Relaxed structures from a DFT study of these cases:
- a Si dangling bond (backed by two N and one O) with added SH near the interface of Si4O5N2 on Si(001)
- a Si dangling bond (backed by two N and one O) near the interface of Si4O5N2 on Si(001)

They can include metastable forms and reference structures, such as a clean host or a free molecule. Learned potentials proposed many of the starting structures, and made any amorphous part.

A periodic cell (H6N22O54SSi154), relaxed in HSE06:
237
Lattice="11.5491 0 0 0 11.5491 0 -0.5436 -0.5228 28.8671" pbc="T T T"
O 10.929 7.285 0.162
O 0.402 11.349 0.327
O 3.311 11.318 0.348
Si 10.311 11.417 0.521
Si 9.312 3.83 0.566
O 5.16 6.032 0.611
Si 4.952 11.253 0.64
Si 2.205 3.562 0.654
Si 4.58 7.538 0.683
Si 5.19 3.292 0.824
Si 9.49 7.442 1.005
Si 2.281 7.58 1.04
Si 1.854 11.349 1.138
Si 9.574 1.787 1.826
O 5.561 8.072 1.867
Si 5.476 5.236 2.047
Si 1.806 5.517 2.039
Si 9.566 9.572 1.97
Si 5.49 1.466 2.136
Si 1.851 1.83 2.236
Si 9.394 5.507 2.225
Si 5.543 9.664 2.303
Si 1.825 9.419 2.393
Si 7.591 1.718 3.265
Si 11.367 1.858 3.418
Si 7.403 5.596 3.418
Si 11.413 5.551 3.434
Si 7.629 9.646 3.396
Si 3.659 5.558 3.517
Si 11.346 9.45 3.525
Si 3.707 1.724 3.636
Si 3.697 9.564 3.75
Si 7.505 3.643 4.737
Si 7.508 7.602 4.705
Si 7.591 -0.069 4.819
Si 11.363 7.49 4.816
Si 11.371 11.446 4.784
Si 3.71 3.683 4.921
Si 11.387 3.699 4.866
Si 3.706 7.51 4.88
Si 3.65 11.448 5.055
Si 9.414 7.524 6.138
Si 9.485 -0.109 6.191
Si 1.755 3.679 6.237
Si 5.654 3.667 6.218
Si 9.421 3.695 6.164
Si 1.743 7.527 6.188
Si 5.65 7.549 6.186
Si 5.667 11.422 6.22
Si 1.674 11.431 6.251
Si 9.425 5.623 7.54
Si 1.716 9.471 7.529
Si 5.625 9.477 7.548
Si 9.451 9.474 7.504
Si 1.732 1.775 7.607
Si 5.634 1.761 7.592
Si 9.461 1.788 7.569
Si 1.752 5.623 7.577
Si 5.655 5.62 7.553
Si 3.685 1.747 8.915
Si 7.544 1.753 8.94
Si 11.375 1.773 8.949
Si 3.703 5.627 8.914
Si 7.54 5.624 8.948
Si 11.361 5.626 8.922
Si 3.655 9.492 8.864
Si 7.546 9.486 8.904
Si 11.365 9.482 8.894
Si 3.664 7.593 10.246
Si -0.166 -0.165 10.3
Si 3.663 -0.173 10.276
Si 7.531 -0.165 10.314
Si -0.163 3.687 10.283
Si 3.686 3.669 10.255
Si 7.528 3.675 10.271
Si -0.166 7.585 10.261
Si 7.538 7.579 10.273
Si 9.45 3.63 11.601
Si 1.774 3.651 11.634
Si 5.6 3.675 11.617
Si 1.751 7.558 11.646
Si 9.473 7.606 11.616
Si 5.587 7.659 11.597
Si 1.767 -0.176 11.679
Si 5.569 -0.164 11.652
Si 9.467 -0.158 11.668
Si 9.507 5.603 12.809
Si 5.539 5.688 12.824
Si 5.565 1.753 13.008
Si 9.451 1.752 13.046
Si 1.761 5.586 12.952
Si 1.743 1.745 13.057
Si 1.803 9.459 13.072
Si 5.616 9.521 13.098
Si 9.459 9.495 13.059
Si 7.535 5.757 13.983
Si -0.207 5.437 14.241
Si 3.702 5.67 14.292
Si -0.188 1.693 14.445
Si 7.486 1.715 14.366
Si 3.674 1.802 14.427
Si -0.151 9.414 14.395
Si 3.713 9.455 14.515
Si 7.562 9.632 14.486
Si 7.35 3.858 15.253
Si -0.127 7.359 15.526
Si 7.555 7.534 15.504
Si 3.61 3.803 15.724
Si -0.206 -0.255 15.822
Si 3.722 -0.109 15.811
Si -0.259 3.612 15.821
Si 3.739 7.468 15.854
Si 7.607 -0.019 16.047
Si 9.074 3.864 16.732
Si 5.63 4.439 16.745
Si 9.473 7.081 16.763
Si 5.818 6.79 16.856
Si 1.692 6.873 16.916
Si 1.733 0.181 17.015
H 1.714 1.681 17
Si 1.707 4.37 17.05
Si 5.563 -0.041 17.309
N 9.303 5.428 17.404
Si 9.642 -0.066 17.494
O 8.295 2.754 17.741
O 1.382 7.827 18.222
O 5.361 10.129 18.231
O 6.044 3.951 18.299
O 6.49 7.003 18.34
N 5.628 1.357 18.406
N 9.731 7.645 18.403
O 10.223 1.085 18.542
O 1.981 3.711 18.536
O 9.351 10.227 18.484
Si 6.897 2.591 18.573
Si 9.711 6.016 18.937
Si 1.829 -0.045 19.352
O 11.147 5.475 19.448
Si 9.317 8.918 19.44
O 3.398 8.698 19.547
N 3.544 -0.087 19.607
Si 4.414 9.959 19.564
Si 1.801 8.381 19.676
Si 4.527 1.333 19.777
Si 7.12 6.978 19.831
N 1.031 1.496 19.937
H 5.304 5.348 19.895
Si 10.857 1.319 20.038
Si 1.912 3.046 20.018
N 1.164 9.994 20.037
O 7.407 2.295 20.068
N 8.511 5.914 20.119
N 7.737 8.595 20.082
N 3.473 2.534 20.561
O 1.352 7.12 20.678
O 7.536 -0.322 20.807
Si 0.446 5.72 20.812
O 10.335 9.04 20.751
O 5.378 9.724 20.839
O 10.606 -0.001 20.923
O 10.139 2.498 20.895
S 5.472 6.179 20.939
O 1.32 4.308 20.956
Si 6.98 9.733 21.098
Si 7.043 1.178 21.208
Si -0.118 10.189 21.174
N 5.363 1.175 21.317
Si 9.015 5.662 21.735
N 10.752 5.888 22.027
H 2.901 0.531 22.077
Si 3.881 1.619 22.061
O 8.637 4.17 22.231
Si 9.243 2.678 22.26
O 7.982 1.663 22.427
O 8.103 6.739 22.544
O 7.314 9.306 22.636
O 0.539 10.356 22.661
Si 7.259 7.851 23.349
O 5.672 7.488 23.416
O 3.968 2.037 23.635
O 10.15 2.436 23.565
H 1.266 4.756 23.722
Si 10.962 6.18 23.717
O 10.805 7.761 24.079
Si 1.01 10.888 24.148
H 7.064 4.429 24.322
N 0.855 5.47 24.308
O 2.511 -0.052 24.356
O 9.643 5.559 24.448
O 3.247 8.104 24.357
O 0.048 0.548 24.603
Si 4.725 7.533 24.719
Si 3.592 1.04 24.906
Si 10.488 1.663 24.938
N 7.858 7.769 24.947
N 0.891 9.49 25.126
N 7.119 4.971 25.172
Si 8.393 6.101 25.326
O 4.911 0.257 25.425
O 4.621 6.043 25.385
Si 10.918 8.761 25.356
O 9.801 9.917 25.468
O 9.221 0.919 25.618
Si 2.205 8.504 25.554
N 5.388 8.626 25.863
O 11.019 2.774 25.973
Si 1.351 5.549 25.959
O 3.056 1.964 26.12
Si 7.069 8.84 26.067
N 7.28 10.559 26.052
Si 5.749 5.158 26.176
O 1.815 7.075 26.213
Si 8.91 11.021 26.268
O 2.482 4.472 26.382
Si 5.926 -0.08 26.663
O 10.903 7.909 26.723
O 2.961 9.371 26.675
N 5.107 3.688 26.8
N 8.884 6.16 26.948
Si 3.414 3.297 27.006
N 0.009 5.248 27.002
Si 4.454 9.107 27.203
O 6.471 1.306 27.3
Si -0.392 3.609 27.342
O 6.314 6.036 27.431
Si 10.474 6.509 27.427
O 7.472 8.382 27.576
Si 6.077 2.758 27.932
N 5.098 10.547 27.899
O 9.233 11.022 27.86
Si 7.646 6.796 27.956
O 0.719 2.84 28.213
O 9.883 3.579 28.302
O 4.375 7.906 28.262
O 7.431 3.427 28.501
H 1.229 7.287 28.546
N 3.193 2.997 28.721
